Relaxed structures from a DFT study of (3-aminopropyl)triethoxysilane adsorbed on amorphous HfO2 with 6.7 OH per nm²

They can include metastable forms and reference structures, such as a clean host or a free molecule. Learned potentials proposed many of the starting structures, and made any amorphous part.

A slab (C9H51Hf56NO129Si), relaxed in r2SCAN+rVV10 with the first 98 atoms held:
247
Lattice="15.2472 0 0 -0.319 15.6743 0 0 0 37" pbc="T T F"
H 7.604 2.005 5
H -0.179 9.842 5
O 8.225 2.324 5.655
O 0.442 10.161 5.655
H 1.45 0.731 6.021
H 4.524 0.803 6.006
H 8.914 8.568 6.021
H 11.988 8.641 6.006
O 8.821 7.727 6.479
O 1.038 15.564 6.479
O 3.826 1.022 6.627
O 11.291 8.86 6.627
H 10.919 1.131 6.691
H 3.136 8.968 6.691
O 7.547 5.319 6.869
O -0.236 13.156 6.869
O 5.129 7.232 7.066
O 12.593 15.069 7.066
Hf 7.816 3.453 7.209
H 10.625 4.383 7.22
Hf 0.033 11.29 7.209
H 2.842 12.22 7.22
O 5.897 3.012 7.3
O 10.089 3.586 7.311
O 13.361 10.85 7.3
O 2.306 11.423 7.311
O 10.721 0.922 7.61
Hf 7.031 7.106 7.559
O 2.938 8.759 7.61
Hf 14.495 14.944 7.559
O 2.511 3.734 7.75
O 9.975 11.571 7.75
O 11.856 6.194 7.916
Hf 10.344 7.409 7.914
O 4.073 14.031 7.916
Hf 2.561 15.247 7.914
Hf 4.123 2.649 7.981
H 1.353 7.215 7.958
Hf 11.587 10.486 7.981
H 8.817 15.052 7.958
O 14.827 1.235 8.287
O 7.044 9.072 8.287
O 0.89 6.638 8.578
O 8.354 14.475 8.578
O 14.596 4.25 8.751
Hf 4.214 7.455 8.782
O 6.813 12.088 8.751
Hf 11.678 15.292 8.782
O 8.764 6.704 8.932
O 0.981 14.541 8.932
Hf 10.463 2.474 9.042
Hf 2.68 10.312 9.042
O 3.262 1.059 9.13
O 8.433 2.797 9.117
Hf 1.417 4.688 9.109
O 10.726 8.896 9.13
O 0.65 10.634 9.117
Hf 8.881 12.526 9.109
Hf 13.088 5.505 9.356
O 3.423 5.713 9.389
O 6.07 6.754 9.431
Hf 5.305 13.342 9.356
O 10.887 13.55 9.389
O 13.534 14.591 9.431
O 11.571 4.074 9.567
O 3.788 11.911 9.567
O 12.37 1.489 9.836
Hf 14.381 2.308 9.78
O 4.587 9.326 9.836
Hf 6.598 10.145 9.78
O 4.514 3.097 9.872
O 11.978 10.934 9.872
O 10.217 0.44 9.973
O 13.995 7.212 9.951
O 2.434 8.277 9.973
O 6.212 15.049 9.951
O 1.076 2.909 10.215
O 8.54 10.746 10.215
O 6.831 4.718 10.661
Hf 7.788 6.702 10.7
Hf 0.68 7.495 10.69
O 14.295 12.555 10.661
Hf 0.005 14.54 10.7
Hf 8.144 15.332 10.69
Hf 4.758 4.939 10.828
Hf 12.222 12.776 10.828
Hf 2.804 2.056 10.92
Hf 10.268 9.893 10.92
O 0.854 5.526 10.956
O 8.318 13.363 10.956
O 11.955 6.266 11.061
O 4.172 14.104 11.061
O 10.081 2.694 11.168
Hf 8.046 3.218 11.179
O 13.575 4.257 11.203
O 2.298 10.531 11.168
Hf 0.263 11.055 11.179
O 5.792 12.095 11.203
O 14.611 0.872 11.246
O 1.749 0.345 11.337
O 7.278 1.344 11.337
O 9.193 8.186 11.335
O 6.803 8.729 11.268
O 14.742 9.185 11.326
O 9.172 5.182 11.549
O 1.411 13.017 11.55
O 3.048 4.076 11.594
Hf 11.339 4.367 11.642
O 10.509 11.92 11.594
Hf 3.525 12.228 11.632
Hf 3.591 8.727 11.743
Hf 5.359 15.652 11.745
Hf 11.372 0.898 11.768
O 4.58 6.857 11.797
Hf 13.137 7.804 11.76
O 12.059 14.712 11.775
O 4.199 1.224 12.171
O 11.671 9.075 12.16
O 9.637 0.021 12.459
O 12.146 2.623 12.537
O 1.844 7.918 12.467
O 4.345 10.461 12.494
Hf 14.952 4.737 12.603
O 14.542 6.739 12.601
Hf 7.164 12.578 12.625
O 6.711 14.568 12.642
O 7.333 6.66 12.729
O 14.816 14.484 12.721
O 5.15 4.55 12.916
O 12.614 12.407 12.914
Hf 0.577 0.923 12.98
Hf 8.034 8.774 12.989
O 14.941 2.767 13.215
O 7.873 3.562 13.245
O 9.642 10.116 13.23
O 0.092 11.406 13.246
O 2.19 2.279 13.254
O 7.136 10.607 13.263
O 10.706 4.867 13.499
O 2.914 12.652 13.531
Hf 3.087 4.216 13.578
Hf 10.521 12.078 13.579
Hf 8.744 5.516 13.738
Hf 12.928 14.521 13.726
O 1.393 5.277 13.784
Hf 5.471 6.684 13.758
O 4.026 8.375 13.837
O 8.82 13.112 13.817
Hf 0.945 13.337 13.755
O 11.851 0.524 13.854
H 14.992 7.163 13.916
O 5.891 1.368 14.034
O 13.388 9.231 14.015
H 7.189 14.998 13.958
O 13.451 4.517 14.115
O 9.433 7.587 14.065
Hf 5.343 10.142 14.143
O 5.616 12.319 14.126
O 1.661 15.418 14.077
Hf 3.664 1.03 14.183
Hf 13.186 2.327 14.215
Hf 11.13 8.864 14.165
O 12.229 7.088 14.338
O 14.277 0.557 14.371
Hf 6.189 3.417 14.372
Hf 2.187 7.29 14.373
O 6.463 8.414 14.4
Hf 13.637 11.26 14.375
O 4.414 14.912 14.447
Hf 9.64 15.223 14.43
O 3.729 5.943 14.625
O 11.179 13.809 14.588
O 0.115 7.406 14.839
O 11.556 10.888 14.822
O 4.108 3.047 14.852
O 6.789 5.357 14.867
O 14.27 13.203 14.869
O 7.548 15.241 14.889
H 0.77 3.205 15.131
Hf 11.87 5.235 15.095
Hf 4.063 13.055 15.122
O 9.808 1.48 15.151
H 8.92 1.811 15.326
H 10.934 2.557 15.462
O 11.79 3.097 15.563
O 9.736 5.298 15.684
O 4.19 10.899 15.726
O 1.951 13.093 15.713
Hf 6.191 0.257 15.823
Hf 13.7 8.136 15.802
O 2.311 8.498 15.967
H 3.471 10.294 15.998
H 12.371 0.23 16.117
O 6.817 2.371 16.106
C 0.6 3.18 16.204
O 14.118 10.273 16.168
O 4.175 0.915 16.305
H 0.167 5.281 16.272
O 11.653 8.723 16.256
O 14.482 2.683 16.359
H 9.337 5.76 16.426
H 1.535 8.546 16.547
H 1.535 13.5 16.477
H 4.142 1.82 16.637
H 1.288 2.452 16.642
O 12.973 6.212 16.629
H 11.612 9.616 16.618
H 1.832 4.854 16.687
O 5.181 13.991 16.678
C 0.784 4.554 16.801
N 9.623 14.902 16.815
H 7.166 2.568 16.979
H 14.615 10.433 16.974
H 9.778 13.918 17.022
H 12.186 14.454 17.076
H 8.666 15.137 17.104
C 11.985 15.529 17.14
H 5.729 13.564 17.338
H 13.324 5.758 17.401
H 10.568 1.087 17.504
O 14.836 8.223 17.483
C 10.878 0.047 17.621
O 7.199 0.293 17.613
H 13.998 15.646 17.813
Si 13.972 2.27 17.892
H 10.351 3.688 17.897
H 0.552 4.56 17.868
C 13.379 0.508 18.007
H 1.186 0.849 18.026
H 15.049 7.451 18.011
O 12.971 3.472 18.346
H 6.572 15.475 18.375
H 2.608 2.844 18.555
H 10.955 5.166 18.662
H 10.482 15.459 18.685
C 10.712 4.114 18.834
O 0.01 2.335 18.906
C 1.076 1.388 18.977
H 13.175 0.319 19.07
C 2.367 2.099 19.315
C 11.932 3.367 19.321
H 3.188 1.382 19.369
H 11.685 2.313 19.498
H 9.914 4.064 19.578
H 0.834 0.645 19.745
H 2.28 2.611 20.274
H 12.3 3.784 20.264

A slab (C9H51Hf56NO129Si), relaxed in r2SCAN+rVV10 with the first 98 atoms held:
247
Lattice="15.2472 0 0 -0.319 15.6743 0 0 0 37" pbc="T T F"
H 7.604 2.005 5
H -0.179 9.842 5
O 8.225 2.324 5.655
O 0.442 10.161 5.655
H 1.45 0.731 6.021
H 4.524 0.803 6.006
H 8.914 8.568 6.021
H 11.988 8.641 6.006
O 8.821 7.727 6.479
O 1.038 15.564 6.479
O 3.826 1.022 6.627
O 11.291 8.86 6.627
H 10.919 1.131 6.691
H 3.136 8.968 6.691
O 7.547 5.319 6.869
O -0.236 13.156 6.869
O 5.129 7.232 7.066
O 12.593 15.069 7.066
Hf 7.816 3.453 7.209
H 10.625 4.383 7.22
Hf 0.033 11.29 7.209
H 2.842 12.22 7.22
O 5.897 3.012 7.3
O 10.089 3.586 7.311
O 13.361 10.85 7.3
O 2.306 11.423 7.311
O 10.721 0.922 7.61
Hf 7.031 7.106 7.559
O 2.938 8.759 7.61
Hf 14.495 14.944 7.559
O 2.511 3.734 7.75
O 9.975 11.571 7.75
O 11.856 6.194 7.916
Hf 10.344 7.409 7.914
O 4.073 14.031 7.916
Hf 2.561 15.247 7.914
Hf 4.123 2.649 7.981
H 1.353 7.215 7.958
Hf 11.587 10.486 7.981
H 8.817 15.052 7.958
O 14.827 1.235 8.287
O 7.044 9.072 8.287
O 0.89 6.638 8.578
O 8.354 14.475 8.578
O 14.596 4.25 8.751
Hf 4.214 7.455 8.782
O 6.813 12.088 8.751
Hf 11.678 15.292 8.782
O 8.764 6.704 8.932
O 0.981 14.541 8.932
Hf 10.463 2.474 9.042
Hf 2.68 10.312 9.042
O 3.262 1.059 9.13
O 8.433 2.797 9.117
Hf 1.417 4.688 9.109
O 10.726 8.896 9.13
O 0.65 10.634 9.117
Hf 8.881 12.526 9.109
Hf 13.088 5.505 9.356
O 3.423 5.713 9.389
O 6.07 6.754 9.431
Hf 5.305 13.342 9.356
O 10.887 13.55 9.389
O 13.534 14.591 9.431
O 11.571 4.074 9.567
O 3.788 11.911 9.567
O 12.37 1.489 9.836
Hf 14.381 2.308 9.78
O 4.587 9.326 9.836
Hf 6.598 10.145 9.78
O 4.514 3.097 9.872
O 11.978 10.934 9.872
O 10.217 0.44 9.973
O 13.995 7.212 9.951
O 2.434 8.277 9.973
O 6.212 15.049 9.951
O 1.076 2.909 10.215
O 8.54 10.746 10.215
O 6.831 4.718 10.661
Hf 7.788 6.702 10.7
Hf 0.68 7.495 10.69
O 14.295 12.555 10.661
Hf 0.005 14.54 10.7
Hf 8.144 15.332 10.69
Hf 4.758 4.939 10.828
Hf 12.222 12.776 10.828
Hf 2.804 2.056 10.92
Hf 10.268 9.893 10.92
O 0.854 5.526 10.956
O 8.318 13.363 10.956
O 11.955 6.266 11.061
O 4.172 14.104 11.061
O 10.081 2.694 11.168
Hf 8.046 3.218 11.179
O 13.575 4.257 11.203
O 2.298 10.531 11.168
Hf 0.263 11.055 11.179
O 5.792 12.095 11.203
O 1.744 0.343 11.334
O 14.603 0.882 11.253
O 7.279 1.345 11.332
O 9.199 8.186 11.339
O 6.807 8.734 11.267
O 14.746 9.183 11.335
O 9.165 5.187 11.537
O 1.414 13.02 11.547
O 3.048 4.082 11.588
Hf 11.334 4.367 11.638
O 10.511 11.922 11.592
Hf 3.519 12.231 11.632
Hf 3.591 8.73 11.742
Hf 11.384 0.914 11.765
O 4.581 6.864 11.796
Hf 13.136 7.788 11.785
O 12.051 14.707 11.792
Hf 5.361 15.641 11.762
O 4.219 1.242 12.163
O 11.697 9.105 12.156
O 9.637 0.082 12.474
O 12.133 2.633 12.545
O 1.847 7.919 12.466
O 4.348 10.464 12.492
Hf 14.949 4.72 12.617
O 14.553 6.721 12.609
Hf 7.171 12.57 12.607
O 6.756 14.568 12.609
O 7.332 6.67 12.728
O 14.817 14.483 12.719
O 5.147 4.566 12.919
O 12.616 12.4 12.918
Hf 0.57 0.927 12.978
Hf 8.032 8.777 12.989
O 2.189 2.279 13.213
O 9.646 10.118 13.217
O 0.104 11.413 13.248
O 14.926 2.756 13.277
O 7.882 3.575 13.252
O 7.144 10.61 13.267
O 10.689 4.88 13.482
O 2.915 12.643 13.534
Hf 3.082 4.213 13.571
Hf 10.542 12.048 13.577
Hf 8.734 5.523 13.736
Hf 12.931 14.513 13.737
O 1.392 5.274 13.782
Hf 5.467 6.692 13.757
O 4.025 8.38 13.84
O 8.851 13.111 13.799
Hf 0.951 13.342 13.757
O 11.82 0.531 13.863
H 15 7.13 13.924
H 7.22 14.988 13.922
O 5.943 1.401 14.019
O 13.437 9.244 14.024
O 9.431 7.605 14.07
Hf 11.133 8.861 14.146
Hf 5.344 10.155 14.143
O 5.63 12.335 14.1
O 1.662 15.43 14.075
Hf 3.671 1.025 14.163
O 13.441 4.498 14.15
O 12.24 7.103 14.2
Hf 13.164 2.304 14.252
O 4.461 14.926 14.312
O 14.264 0.536 14.358
Hf 6.187 3.434 14.377
Hf 2.19 7.289 14.365
O 6.46 8.424 14.4
Hf 13.649 11.263 14.379
Hf 9.664 15.123 14.376
O 3.728 5.943 14.635
O 11.199 13.771 14.628
O 4.102 3.034 14.827
O 0.13 7.384 14.844
O 11.568 10.86 14.818
O 7.592 15.241 14.841
O 6.795 5.379 14.863
O 14.287 13.211 14.863
Hf 11.862 5.312 15.052
Hf 4.095 13.114 15.086
H 1.287 2.271 15.514
O 11.707 3.191 15.552
H 10.932 2.634 15.743
O 9.747 5.365 15.687
O 4.213 10.948 15.723
O 1.989 13.146 15.713
Hf 6.271 0.325 15.796
Hf 13.75 8.171 15.807
O 10.088 0.67 15.969
O 2.306 8.491 15.97
H 3.48 10.367 16.003
H 0.436 4.457 16.077
O 6.666 2.455 16.174
O 11.669 8.671 16.228
O 14.099 10.315 16.191
O 4.218 0.877 16.256
H 9.362 5.896 16.389
H 9.304 0.72 16.537
N 13.938 2.259 16.547
H 2.111 4.398 16.544
H 1.501 8.565 16.51
H 1.597 13.601 16.463
H 4.188 1.781 16.593
C 1.163 2.465 16.584
O 13.022 6.253 16.565
H 11.6 9.554 16.61
O 5.224 14.078 16.618
H 0.016 0.663 16.732
C 1.123 3.986 16.793
H 13.159 1.712 16.913
H 7.162 2.63 16.977
H 13.79 3.181 16.956
H 14.595 10.481 16.996
C 15.197 1.697 17.075
H 2.034 2.043 17.09
H 13.488 5.817 17.296
O 7.403 0.414 17.486
O 14.901 8.279 17.458
H 5.524 13.79 17.48
H 2.865 6.621 17.646
H 0.007 7.528 17.952
H 7.38 15.309 17.959
H 15.179 1.698 18.172
Si 0.689 4.606 18.473
O 14.286 4.678 18.548
C 2.562 6.541 18.694
O 1.176 6.145 18.751
H 11.8 3.848 18.894
H 11.795 5.62 18.927
H 2.087 8.619 18.899
H 3.178 5.772 19.177
H 3.757 8.205 19.311
C 2.72 7.873 19.381
C 12.075 4.725 19.485
O 1.298 3.604 19.605
C 13.554 4.722 19.787
H 13.843 5.621 20.341
H 13.829 3.846 20.383
H 11.503 4.706 20.414
H 2.441 7.805 20.435
H 3.756 3.711 20.667
C 1.633 3.936 20.953
H 1.663 5.024 21.076
H 2.929 2.235 21.177
C 2.966 3.317 21.307
H 0.845 3.549 21.608
H 3.221 3.534 22.346

A slab (C9H51Hf56NO129Si), relaxed in r2SCAN+rVV10 with the first 98 atoms held:
247
Lattice="15.2472 0 0 -0.319 15.6743 0 0 0 37" pbc="T T F"
H 7.604 2.005 5
H -0.179 9.842 5
O 8.225 2.324 5.655
O 0.442 10.161 5.655
H 1.45 0.731 6.021
H 4.524 0.803 6.006
H 8.914 8.568 6.021
H 11.988 8.641 6.006
O 8.821 7.727 6.479
O 1.038 15.564 6.479
O 3.826 1.022 6.627
O 11.291 8.86 6.627
H 10.919 1.131 6.691
H 3.136 8.968 6.691
O 7.547 5.319 6.869
O -0.236 13.156 6.869
O 5.129 7.232 7.066
O 12.593 15.069 7.066
Hf 7.816 3.453 7.209
H 10.625 4.383 7.22
Hf 0.033 11.29 7.209
H 2.842 12.22 7.22
O 5.897 3.012 7.3
O 10.089 3.586 7.311
O 13.361 10.85 7.3
O 2.306 11.423 7.311
O 10.721 0.922 7.61
Hf 7.031 7.106 7.559
O 2.938 8.759 7.61
Hf 14.495 14.944 7.559
O 2.511 3.734 7.75
O 9.975 11.571 7.75
O 11.856 6.194 7.916
Hf 10.344 7.409 7.914
O 4.073 14.031 7.916
Hf 2.561 15.247 7.914
Hf 4.123 2.649 7.981
H 1.353 7.215 7.958
Hf 11.587 10.486 7.981
H 8.817 15.052 7.958
O 14.827 1.235 8.287
O 7.044 9.072 8.287
O 0.89 6.638 8.578
O 8.354 14.475 8.578
O 14.596 4.25 8.751
Hf 4.214 7.455 8.782
O 6.813 12.088 8.751
Hf 11.678 15.292 8.782
O 8.764 6.704 8.932
O 0.981 14.541 8.932
Hf 10.463 2.474 9.042
Hf 2.68 10.312 9.042
O 3.262 1.059 9.13
O 8.433 2.797 9.117
Hf 1.417 4.688 9.109
O 10.726 8.896 9.13
O 0.65 10.634 9.117
Hf 8.881 12.526 9.109
Hf 13.088 5.505 9.356
O 3.423 5.713 9.389
O 6.07 6.754 9.431
Hf 5.305 13.342 9.356
O 10.887 13.55 9.389
O 13.534 14.591 9.431
O 11.571 4.074 9.567
O 3.788 11.911 9.567
O 12.37 1.489 9.836
Hf 14.381 2.308 9.78
O 4.587 9.326 9.836
Hf 6.598 10.145 9.78
O 4.514 3.097 9.872
O 11.978 10.934 9.872
O 10.217 0.44 9.973
O 13.995 7.212 9.951
O 2.434 8.277 9.973
O 6.212 15.049 9.951
O 1.076 2.909 10.215
O 8.54 10.746 10.215
O 6.831 4.718 10.661
Hf 7.788 6.702 10.7
Hf 0.68 7.495 10.69
O 14.295 12.555 10.661
Hf 0.005 14.54 10.7
Hf 8.144 15.332 10.69
Hf 4.758 4.939 10.828
Hf 12.222 12.776 10.828
Hf 2.804 2.056 10.92
Hf 10.268 9.893 10.92
O 0.854 5.526 10.956
O 8.318 13.363 10.956
O 11.955 6.266 11.061
O 4.172 14.104 11.061
O 10.081 2.694 11.168
Hf 8.046 3.218 11.179
O 13.575 4.257 11.203
O 2.298 10.531 11.168
Hf 0.263 11.055 11.179
O 5.792 12.095 11.203
O 6.831 8.693 11.234
O 1.735 0.35 11.338
O 14.591 0.895 11.267
O 7.282 1.347 11.331
O 9.219 8.183 11.341
O 14.741 9.182 11.331
O 1.384 13.029 11.544
O 3.048 4.083 11.594
Hf 11.305 4.391 11.633
O 9.197 5.185 11.552
O 10.508 11.913 11.599
Hf 3.56 12.2 11.641
Hf 11.371 0.888 11.746
O 4.589 6.868 11.798
Hf 13.143 7.805 11.764
Hf 3.603 8.746 11.766
O 12.047 14.701 11.796
Hf 5.355 15.628 11.783
O 4.229 1.264 12.153
O 11.679 9.085 12.168
O 9.635 0.062 12.472
O 12.132 2.622 12.493
O 1.854 7.92 12.476
O 4.36 10.463 12.538
Hf 14.955 4.732 12.608
O 14.539 6.731 12.608
Hf 7.169 12.565 12.591
O 6.79 14.576 12.598
O 7.351 6.65 12.725
O 14.795 14.505 12.727
O 5.152 4.565 12.92
O 12.615 12.398 12.917
Hf 0.569 0.936 12.989
Hf 8.038 8.76 12.975
O 2.183 2.279 13.222
O 7.886 3.57 13.246
O 7.135 10.589 13.172
O 0.097 11.405 13.247
O 14.928 2.77 13.266
O 9.644 10.11 13.267
O 10.698 4.796 13.536
O 2.885 12.648 13.5
Hf 3.08 4.214 13.58
Hf 10.548 12.041 13.583
Hf 5.471 6.681 13.748
Hf 0.946 13.352 13.739
O 11.804 0.54 13.847
O 1.389 5.274 13.799
Hf 8.736 5.503 13.76
Hf 12.933 14.526 13.755
H 15.006 7.146 13.925
O 4.048 8.37 13.862
O 8.835 13.063 13.852
H 7.224 14.989 13.915
O 5.956 1.398 14.017
O 13.409 9.228 14.019
Hf 3.669 1.026 14.145
Hf 13.13 2.315 14.144
O 13.414 4.494 14.098
O 9.448 7.581 14.076
O 5.628 12.362 14.058
O 1.651 15.432 14.065
Hf 11.137 8.854 14.168
Hf 5.404 10.148 14.237
O 4.45 14.932 14.208
O 12.247 7.081 14.311
O 14.244 0.583 14.398
Hf 6.188 3.42 14.376
Hf 2.204 7.293 14.379
O 6.493 8.392 14.384
Hf 13.654 11.263 14.375
Hf 9.657 15.115 14.384
O 3.736 5.937 14.63
O 11.194 13.772 14.624
O 4.106 3.024 14.822
O 0.13 7.398 14.845
O 11.58 10.865 14.829
O 7.594 15.234 14.842
O 6.823 5.367 14.864
O 14.265 13.21 14.861
Hf 4.078 13.135 15.034
Hf 11.879 5.272 15.088
H 7.59 11.341 15.338
O 12.004 3.108 15.728
O 9.774 5.304 15.716
O 4.083 10.997 15.662
O 1.976 13.189 15.691
Hf 6.272 0.314 15.805
Hf 13.736 8.155 15.797
H 3.321 10.426 15.873
O 10.102 0.607 16.006
H 11.277 2.529 16.022
O 2.302 8.529 15.955
N 6.943 10.859 15.962
O 4.199 0.832 16.229
O 6.672 2.451 16.168
O 14.13 10.284 16.174
O 11.673 8.696 16.257
H 7.92 9.068 16.445
H 1.604 13.723 16.398
H 9.382 5.767 16.461
H 1.52 8.584 16.525
H 9.718 10.656 16.459
H 6.487 11.6 16.488
O 5.23 14.067 16.548
H 9.314 0.664 16.569
H 4.133 1.715 16.611
O 13.013 6.232 16.617
H 11.628 9.583 16.632
C 7.718 10.037 16.91
H 8.617 12.8 16.899
H 7.124 2.623 16.996
H 14.628 10.459 16.976
C 9.033 10.701 17.314
H 5.655 13.644 17.314
O 7.354 0.406 17.503
H 13.317 5.943 17.478
O 14.863 8.247 17.489
C 8.918 12.171 17.75
H 7.085 9.852 17.782
H -0.074 7.469 17.955
H 9.911 12.54 18.032
H 9.492 10.109 18.111
H 7.189 15.396 18.164
H 4.375 11.593 18.483
O 6.22 12.45 18.521
H 10.087 15.147 18.468
Si 7.748 12.546 19.126
H 4.098 13.995 19.127
H 9.447 0.745 19.222
C 5.029 12.055 19.227
C 9.788 15.575 19.427
O 7.883 14.088 19.667
H 11.003 0.27 19.93
C 4.362 13.247 19.877
H 5.292 11.288 19.962
O 7.979 11.471 20.329
C 9.09 14.556 20.296
H 3.45 12.931 20.387
H 9.754 13.708 20.509
H 5.024 13.718 20.606
H 8.799 14.993 21.255
C 7.583 11.638 21.692
H 6.431 9.819 21.755
H 6.718 12.309 21.76
H 8.126 9.628 22.217
H 8.406 12.112 22.237
C 7.261 10.287 22.286
H 6.985 10.391 23.337

A slab (C9H51Hf56NO129Si), relaxed in r2SCAN+rVV10 with the first 98 atoms held:
247
Lattice="15.2472 0 0 -0.319 15.6743 0 0 0 37" pbc="T T F"
H 7.604 2.005 5
H -0.179 9.842 5
O 8.225 2.324 5.655
O 0.442 10.161 5.655
H 1.45 0.731 6.021
H 4.524 0.803 6.006
H 8.914 8.568 6.021
H 11.988 8.641 6.006
O 8.821 7.727 6.479
O 1.038 15.564 6.479
O 3.826 1.022 6.627
O 11.291 8.86 6.627
H 10.919 1.131 6.691
H 3.136 8.968 6.691
O 7.547 5.319 6.869
O -0.236 13.156 6.869
O 5.129 7.232 7.066
O 12.593 15.069 7.066
Hf 7.816 3.453 7.209
H 10.625 4.383 7.22
Hf 0.033 11.29 7.209
H 2.842 12.22 7.22
O 5.897 3.012 7.3
O 10.089 3.586 7.311
O 13.361 10.85 7.3
O 2.306 11.423 7.311
O 10.721 0.922 7.61
Hf 7.031 7.106 7.559
O 2.938 8.759 7.61
Hf 14.495 14.944 7.559
O 2.511 3.734 7.75
O 9.975 11.571 7.75
O 11.856 6.194 7.916
Hf 10.344 7.409 7.914
O 4.073 14.031 7.916
Hf 2.561 15.247 7.914
Hf 4.123 2.649 7.981
H 1.353 7.215 7.958
Hf 11.587 10.486 7.981
H 8.817 15.052 7.958
O 14.827 1.235 8.287
O 7.044 9.072 8.287
O 0.89 6.638 8.578
O 8.354 14.475 8.578
O 14.596 4.25 8.751
Hf 4.214 7.455 8.782
O 6.813 12.088 8.751
Hf 11.678 15.292 8.782
O 8.764 6.704 8.932
O 0.981 14.541 8.932
Hf 10.463 2.474 9.042
Hf 2.68 10.312 9.042
O 3.262 1.059 9.13
O 8.433 2.797 9.117
Hf 1.417 4.688 9.109
O 10.726 8.896 9.13
O 0.65 10.634 9.117
Hf 8.881 12.526 9.109
Hf 13.088 5.505 9.356
O 3.423 5.713 9.389
O 6.07 6.754 9.431
Hf 5.305 13.342 9.356
O 10.887 13.55 9.389
O 13.534 14.591 9.431
O 11.571 4.074 9.567
O 3.788 11.911 9.567
O 12.37 1.489 9.836
Hf 14.381 2.308 9.78
O 4.587 9.326 9.836
Hf 6.598 10.145 9.78
O 4.514 3.097 9.872
O 11.978 10.934 9.872
O 10.217 0.44 9.973
O 13.995 7.212 9.951
O 2.434 8.277 9.973
O 6.212 15.049 9.951
O 1.076 2.909 10.215
O 8.54 10.746 10.215
O 6.831 4.718 10.661
Hf 7.788 6.702 10.7
Hf 0.68 7.495 10.69
O 14.295 12.555 10.661
Hf 0.005 14.54 10.7
Hf 8.144 15.332 10.69
Hf 4.758 4.939 10.828
Hf 12.222 12.776 10.828
Hf 2.804 2.056 10.92
Hf 10.268 9.893 10.92
O 0.854 5.526 10.956
O 8.318 13.363 10.956
O 11.955 6.266 11.061
O 4.172 14.104 11.061
O 10.081 2.694 11.168
Hf 8.046 3.218 11.179
O 13.575 4.257 11.203
O 2.298 10.531 11.168
Hf 0.263 11.055 11.179
O 5.792 12.095 11.203
O 6.82 8.714 11.249
O 1.73 0.351 11.338
O 14.587 0.896 11.267
O 7.279 1.346 11.332
O 9.207 8.184 11.332
O 14.741 9.183 11.329
O 9.193 5.176 11.542
O 1.386 13.025 11.545
O 3.049 4.08 11.593
Hf 11.311 4.391 11.627
O 10.509 11.914 11.594
Hf 3.559 12.203 11.644
Hf 11.371 0.891 11.746
O 4.583 6.87 11.796
Hf 13.142 7.812 11.752
Hf 3.607 8.749 11.768
O 12.043 14.701 11.794
Hf 5.356 15.633 11.773
O 4.216 1.247 12.159
O 11.67 9.072 12.167
O 9.625 0.077 12.469
O 12.125 2.627 12.501
O 1.85 7.925 12.472
Hf 14.935 4.734 12.625
O 14.517 6.729 12.614
O 4.36 10.466 12.56
Hf 7.167 12.559 12.605
O 6.764 14.565 12.607
O 7.346 6.642 12.724
O 14.793 14.505 12.726
O 5.15 4.565 12.918
O 12.611 12.398 12.915
Hf 0.563 0.937 12.99
Hf 8.038 8.768 12.978
O 2.178 2.28 13.228
O 7.883 3.576 13.248
O 7.137 10.601 13.236
O 0.098 11.401 13.245
O 14.921 2.77 13.266
O 9.649 10.112 13.252
O 10.73 4.876 13.502
O 2.897 12.686 13.501
Hf 3.072 4.215 13.577
Hf 10.543 12.045 13.576
Hf 8.758 5.506 13.749
Hf 0.938 13.349 13.737
O 11.802 0.537 13.84
O 1.378 5.274 13.793
Hf 5.465 6.687 13.752
O 8.847 13.104 13.799
Hf 12.927 14.523 13.755
H 14.981 7.138 13.933
O 4.042 8.37 13.865
H 7.207 14.959 13.927
O 5.949 1.4 14.007
O 13.396 9.212 14.014
O 13.402 4.485 14.133
O 9.452 7.574 14.055
O 5.627 12.351 14.106
O 1.65 15.431 14.066
Hf 3.658 1.022 14.153
Hf 13.124 2.314 14.151
Hf 11.142 8.852 14.174
Hf 5.397 10.143 14.257
O 4.46 14.933 14.274
O 14.241 0.58 14.398
Hf 6.184 3.427 14.369
O 12.229 7.079 14.392
Hf 2.182 7.295 14.367
O 6.496 8.384 14.361
Hf 13.652 11.251 14.374
Hf 9.648 15.118 14.371
O 3.717 5.941 14.623
O 11.187 13.777 14.624
O 4.107 3.033 14.818
O 11.583 10.87 14.82
O 6.795 5.373 14.88
O 0.111 7.384 14.85
O 14.261 13.203 14.856
O 7.573 15.204 14.855
Hf 11.838 5.245 15.131
Hf 4.058 13.111 15.068
O 4.041 10.99 15.642
O 11.972 3.082 15.727
O 9.743 5.214 15.685
H 7.16 12.372 15.707
O 1.948 13.163 15.689
Hf 6.243 0.321 15.779
Hf 13.711 8.133 15.809
O 2.249 8.561 15.923
H 3.288 10.409 15.862
O 10.08 0.651 15.968
H 11.245 2.491 16.004
H 9.388 11.219 16.068
O 4.19 0.881 16.241
O 6.665 2.447 16.174
O 14.14 10.271 16.162
O 6.817 10.423 16.218
H 8.381 7.686 16.28
O 11.676 8.751 16.276
H 1.548 13.641 16.419
H 9.302 0.708 16.542
H 9.185 5.221 16.505
H 1.458 8.6 16.483
H 4.137 1.779 16.589
H 11.666 9.66 16.6
C 7.352 11.732 16.562
O 5.144 14.1 16.616
O 12.979 6.221 16.656
H 7.255 2.55 16.925
H 7.22 5.766 16.925
H 9.262 9.009 16.939
C 8.831 11.715 16.865
H 9.195 12.744 16.933
H 3.896 6.238 17.048
H 14.629 10.449 16.969
O 5.585 8.26 17.13
C 8.48 8.289 17.191
Si 6.885 9.206 17.377
H 6.782 12.111 17.413
O 7.361 0.396 17.483
H 13.294 5.922 17.509
O 14.855 8.228 17.491
H 5.204 13.984 17.565
N 7.798 5.376 17.671
H 3.674 8.618 17.783
H 9.076 11.213 17.803
H 7.333 15.277 17.937
H 7.29 4.565 18.008
H 9.931 6.957 18.047
H -0.107 7.459 17.987
C 4.17 6.548 18.056
C 4.532 8.014 18.08
C 8.983 7.417 18.347
H 5.006 5.928 18.39
H 3.322 6.367 18.721
C 8.014 6.324 18.766
O 6.696 9.949 18.821
H 7.074 6.778 19.122
H 4.86 8.325 19.076
H 9.203 8.032 19.224
H 8.438 5.772 19.609
H 8.628 10.083 19.569
H 7.592 12.338 19.689
C 7.588 10.193 19.896
C 7.36 11.584 20.443
H 7.411 9.442 20.674
H 6.319 11.706 20.747
H 7.999 11.761 21.31
